Relaxed structures from a DFT study of one Na atom on free-standing pristine hexagonal bilayer SiO2

They can include metastable forms and reference structures, such as a clean host or a free molecule. Learned potentials proposed many of the starting structures, and made any amorphous part.

A slab (NaO56Si28, net moment 1 μB), relaxed in r2SCAN+rVV10:
85
Lattice="13.1546 4.5569 0 -10.5236 9.1137 0 0 0 18" pbc="T T F"
O -1.323 2.291 6.389
O 1.311 2.272 6.39
O 3.942 2.288 6.387
O -5.255 4.557 6.398
O 0.01 4.559 6.388
O 5.271 4.558 6.399
O 10.527 4.558 6.39
O -6.581 6.827 6.387
O -3.951 6.842 6.4
O -1.321 6.828 6.399
O 1.31 6.845 6.4
O 3.941 6.827 6.399
O 6.571 6.843 6.399
O 9.2 6.829 6.387
O -7.881 9.114 6.39
O -2.625 9.113 6.399
O 2.639 9.113 6.387
O -3.952 11.384 6.399
O -1.322 11.398 6.387
O 1.309 11.384 6.39
O 3.943 11.397 6.389
Si 2.632 1.52 6.92
Si -0.001 3.04 6.92
Si 5.26 3.038 6.932
Si -5.264 6.076 6.932
Si -0.001 6.076 6.932
Si 5.261 6.076 6.936
Si 10.521 6.078 6.92
Si -7.892 7.594 6.92
Si -2.632 7.594 6.936
Si 2.631 7.596 6.932
Si 7.892 7.595 6.932
Si -2.632 10.633 6.932
Si 2.63 10.632 6.92
Si -0.003 12.152 6.92
O 2.64 1.523 8.538
O 0 3.048 8.538
O 5.252 3.033 8.546
O -5.273 6.078 8.546
O 0 6.067 8.546
O 5.261 6.077 8.548
O 10.514 6.085 8.537
O -7.885 7.588 8.538
O -2.632 7.594 8.548
O 2.631 7.605 8.546
O 7.899 7.591 8.546
O -2.625 10.638 8.546
O 2.629 10.623 8.537
O -0.011 12.148 8.537
Si 2.638 1.52 10.139
Si 0.002 3.045 10.139
Si 10.518 6.083 10.139
Si -7.889 7.589 10.139
Si 2.627 10.626 10.139
Si -0.009 12.151 10.139
Si 5.26 3.038 10.155
Si -5.263 6.075 10.155
Si -0.001 6.076 10.155
Si 5.261 6.076 10.158
Si -2.632 7.594 10.158
Si 2.631 7.596 10.155
Si 7.891 7.595 10.155
Si -2.632 10.633 10.155
O -1.286 2.231 10.708
O 1.294 2.238 10.708
O 3.946 2.265 10.701
O 6.579 2.285 10.696
O -0.001 4.551 10.701
O 5.243 4.556 10.697
O 10.566 4.56 10.707
O -6.583 6.839 10.701
O -3.95 6.837 10.697
O -1.317 6.831 10.699
O 1.318 6.83 10.696
O 6.586 6.82 10.698
O 9.218 6.844 10.7
O 3.953 6.852 10.698
O -7.95 9.111 10.708
O -2.629 9.115 10.697
O 2.618 9.12 10.701
O 7.884 9.113 10.697
O -1.311 11.394 10.7
O 1.341 11.444 10.707
O 3.921 11.429 10.708
Na 0 0 11.613

A slab (NaO56Si28, net moment 1 μB), relaxed in r2SCAN+rVV10:
85
Lattice="13.1546 4.5569 0 -10.5236 9.1137 0 0 0 18" pbc="T T F"
O -1.34 2.243 6.383
O 3.925 2.242 6.385
O 1.291 2.274 6.385
O 6.556 2.276 6.383
O -0.054 4.539 6.385
O 5.215 4.539 6.385
O 10.471 4.539 6.395
O -6.6 6.832 6.395
O -3.97 6.803 6.395
O -1.34 6.834 6.383
O 1.291 6.805 6.385
O 3.925 6.837 6.385
O 6.556 6.803 6.383
O 9.185 6.833 6.396
O -7.943 9.094 6.383
O -2.682 9.096 6.396
O 2.58 9.098 6.383
O 7.844 9.097 6.395
O -1.337 11.357 6.395
O 1.293 11.392 6.396
O 3.924 11.358 6.396
Si 2.599 1.499 6.915
Si -0.034 3.019 6.915
Si 5.231 3.019 6.915
Si -5.294 6.058 6.932
Si -0.034 6.059 6.915
Si 5.232 6.059 6.915
Si 10.492 6.058 6.928
Si -7.924 7.577 6.928
Si -2.663 7.577 6.928
Si 2.599 7.579 6.915
Si 7.86 7.577 6.928
Si -2.663 10.616 6.928
Si 2.599 10.615 6.928
Si -0.032 12.134 6.932
O 2.597 1.49 8.533
O -0.042 3.015 8.533
O 5.239 3.014 8.533
O -5.294 6.058 8.545
O -0.041 6.065 8.533
O 5.24 6.062 8.533
O 10.5 6.062 8.542
O -7.925 7.586 8.542
O -2.654 7.573 8.542
O 2.6 7.588 8.533
O 7.853 7.573 8.542
O -2.671 10.62 8.542
O 2.599 10.606 8.542
O -0.032 12.134 8.545
Si 2.596 1.494 10.135
Si -0.04 3.018 10.134
Si 5.235 3.014 10.134
Si -0.037 6.064 10.134
Si 5.238 6.06 10.134
Si 2.601 7.585 10.134
Si -5.294 6.058 10.154
Si 10.492 6.058 10.151
Si -7.924 7.577 10.151
Si -2.663 7.577 10.151
Si 7.861 7.578 10.151
Si -2.663 10.615 10.151
Si 2.599 10.615 10.152
Si -0.032 12.134 10.154
O -1.338 2.256 10.697
O 1.314 2.318 10.702
O 3.893 2.292 10.702
O 6.544 2.271 10.697
O 0.005 4.541 10.702
O 5.165 4.537 10.702
O 10.487 4.54 10.695
O -6.599 6.839 10.694
O -3.966 6.798 10.694
O -1.333 6.832 10.697
O 1.318 6.762 10.702
O 3.898 6.784 10.702
O 6.55 6.798 10.696
O 9.183 6.83 10.692
O -7.944 9.102 10.697
O -2.677 9.096 10.692
O 2.59 9.09 10.697
O 7.837 9.095 10.695
O -1.347 11.37 10.695
O 1.287 11.377 10.695
O 3.921 11.363 10.692
Na 2.6 4.539 11.617
